Relaxed structures: P63/mmc Tm(10-10) on Pm-3m ScF3(100)

5 cells of Tm(10-10) on 6 of ScF3(100), with [0001] along [011]; the film is strained by +3.8% and −3.6% in the plane and −0.1% along its normal. The learned potential PET-MAD placed the film on the substrate, for up to three pairs of terminations. DFT then relaxed up to 6 Å on each side of the interface, with the rest of the substrate held and the rest of the film rigid, and the same atoms of each slab alone.

The interface (F90Sc30Tm40), relaxed in r2SCAN+rVV10:
160
Lattice="4.0316 4.0316 0 -12.0947 12.0947 0 0 0 44.8" pbc="T T F"
F 0.011 0.033 6.597
F -4.021 4.065 6.597
F -8.052 8.096 6.597
Sc 4.031 4.031 8.427
Sc -0.001 8.062 8.427
Sc -4.032 12.094 8.427
F 0.006 2.064 8.529
F -1.969 4.018 8.529
F 1.966 4.043 8.509
F -0.019 5.997 8.503
F -4.025 6.095 8.529
F -6 8.05 8.529
F -2.065 8.074 8.509
F -4.051 10.029 8.503
F -8.057 10.127 8.529
F -10.032 12.081 8.529
F -6.097 12.106 8.509
F -8.083 14.061 8.503
Sc -0.001 4.03 8.727
Sc -4.033 8.062 8.727
Sc -8.064 12.094 8.727
F 4.026 4.034 10.621
F -0.006 8.066 10.621
F -4.037 12.097 10.621
F 0.004 4.041 10.65
F -4.028 8.072 10.65
F -8.059 12.104 10.65
Sc 0 0 12.643
F 0 2.016 12.643
Sc -4.032 4.032 12.643
F -2.016 4.032 12.643
Sc 0 4.032 12.643
F 2.016 4.032 12.643
F -4.032 6.047 12.643
F 0 6.047 12.643
Sc -8.063 8.063 12.643
F -6.047 8.063 12.643
Sc -4.032 8.063 12.643
F -2.016 8.063 12.643
F -8.063 10.079 12.643
F -4.032 10.079 12.643
F -10.079 12.095 12.643
Sc -8.063 12.095 12.643
F -6.047 12.095 12.643
F -8.063 14.111 12.643
F 0 0 14.658
F -4.032 4.032 14.658
F 0 4.032 14.658
F -8.063 8.063 14.658
F -4.032 8.063 14.658
F -8.063 12.095 14.658
Sc 0 0 16.674
F 0 2.016 16.674
Sc -4.032 4.032 16.674
F -2.016 4.032 16.674
Sc 0 4.032 16.674
F 2.016 4.032 16.674
F -4.032 6.047 16.674
F 0 6.047 16.674
Sc -8.063 8.063 16.674
F -6.047 8.063 16.674
Sc -4.032 8.063 16.674
F -2.016 8.063 16.674
F -8.063 10.079 16.674
F -4.032 10.079 16.674
F -10.079 12.095 16.674
Sc -8.063 12.095 16.674
F -6.047 12.095 16.674
F -8.063 14.111 16.674
F 0 0 18.69
F -4.032 4.032 18.69
F 0 4.032 18.69
F -8.063 8.063 18.69
F -4.032 8.063 18.69
F -8.063 12.095 18.69
Sc 0 0 20.706
F 0 2.016 20.706
Sc -4.032 4.032 20.706
F -2.016 4.032 20.706
Sc 0 4.032 20.706
F 2.016 4.032 20.706
F -4.032 6.047 20.706
F 0 6.047 20.706
Sc -8.063 8.063 20.706
F -6.047 8.063 20.706
Sc -4.032 8.063 20.706
F -2.016 8.063 20.706
F -8.063 10.079 20.706
F -4.032 10.079 20.706
F -10.079 12.095 20.706
Sc -8.063 12.095 20.706
F -6.047 12.095 20.706
F -8.063 14.111 20.706
F 0.189 4.092 22.683
F -0.259 8.017 22.675
F -3.812 8.193 22.704
F -7.867 12.298 22.701
F -4.114 11.962 22.779
F -8.19 15.947 22.754
F -0.282 2.083 24.22
F -2.079 4.455 24.202
F -4.399 5.996 24.424
F 0.259 6.07 24.503
F -8.161 10.14 24.512
F -10.126 12.225 24.479
Sc -0.186 4.051 24.639
Sc -3.999 7.909 24.619
F -5.964 8.244 24.607
Sc -8.163 12.114 24.61
Sc -3.942 4.024 24.68
Sc -0.055 0.22 24.848
Sc -7.957 8.134 24.933
F -1.951 7.597 25.093
F -6.102 12.028 25.145
F -8.228 14.182 25.139
F 1.836 4.098 25.171
F -3.802 9.913 25.164
F -0.81 4.955 26.501
F -3.975 7.563 26.644
F -8.29 12.069 26.667
Tm 1.312 4.707 27.4
Tm -1.34 7.04 27.397
Tm -3.755 9.639 27.508
Tm -6.103 11.908 27.494
Tm -8.538 14.288 27.456
Tm -2.099 3.83 28.311
Tm -4.557 6.212 28.44
Tm 0.308 1.39 28.492
Tm -9.409 11.059 28.469
Tm -7.041 8.668 28.612
Tm 2.316 3.409 30.428
Tm -0.051 5.871 30.399
Tm -2.506 8.272 30.432
Tm -4.984 10.649 30.491
Tm -7.348 13.105 30.466
Tm -0.904 2.627 31.484
Tm -3.292 5.034 31.483
Tm -5.737 7.418 31.511
Tm -10.589 12.292 31.524
Tm -8.191 9.868 31.564
Tm 1.111 4.623 33.511
Tm -1.308 7.042 33.511
Tm -3.727 9.461 33.511
Tm -6.146 11.88 33.511
Tm -8.565 14.299 33.511
Tm 0.306 1.401 34.641
Tm -2.113 3.82 34.641
Tm -4.532 6.239 34.641
Tm -6.951 8.658 34.641
Tm -9.37 11.077 34.641
Tm 2.32 3.415 36.62
Tm -0.099 5.834 36.62
Tm -2.518 8.253 36.62
Tm -4.937 10.672 36.62
Tm -7.356 13.091 36.62
Tm -0.901 2.609 37.77
Tm -3.32 5.027 37.77
Tm -5.739 7.446 37.77
Tm -8.158 9.865 37.77
Tm -10.577 12.284 37.77

The strained slab of P63/mmc Tm(10-10) alone (Tm40), relaxed in r2SCAN+rVV10:
40
Lattice="4.0316 4.0316 0 -12.0947 12.0947 0 0 0 24" pbc="T T F"
Tm 1.134 4.536 7.004
Tm -1.285 6.955 7.004
Tm -3.704 9.373 7.004
Tm -6.123 11.792 7.004
Tm -8.542 14.211 7.004
Tm 0.327 1.31 8.098
Tm -2.092 3.729 8.098
Tm -4.511 6.148 8.098
Tm -6.93 8.567 8.098
Tm -9.349 10.986 8.098
Tm 2.343 3.325 9.933
Tm -0.076 5.744 9.933
Tm -2.495 8.163 9.933
Tm -4.914 10.582 9.933
Tm -7.333 13.001 9.933
Tm -0.883 2.519 11.074
Tm -3.302 4.938 11.074
Tm -5.721 7.357 11.074
Tm -8.14 9.776 11.074
Tm -10.559 12.195 11.074
Tm 1.132 4.537 13.069
Tm -1.287 6.955 13.069
Tm -3.706 9.374 13.069
Tm -6.125 11.793 13.069
Tm -8.544 14.212 13.069
Tm 0.327 1.314 14.199
Tm -2.092 3.733 14.199
Tm -4.511 6.152 14.199
Tm -6.93 8.571 14.199
Tm -9.349 10.99 14.199
Tm 2.341 3.329 16.179
Tm -0.078 5.748 16.179
Tm -2.497 8.167 16.179
Tm -4.916 10.585 16.179
Tm -7.335 13.005 16.179
Tm -0.881 2.522 17.328
Tm -3.3 4.941 17.328
Tm -5.718 7.36 17.328
Tm -8.137 9.779 17.328
Tm -10.556 12.198 17.328
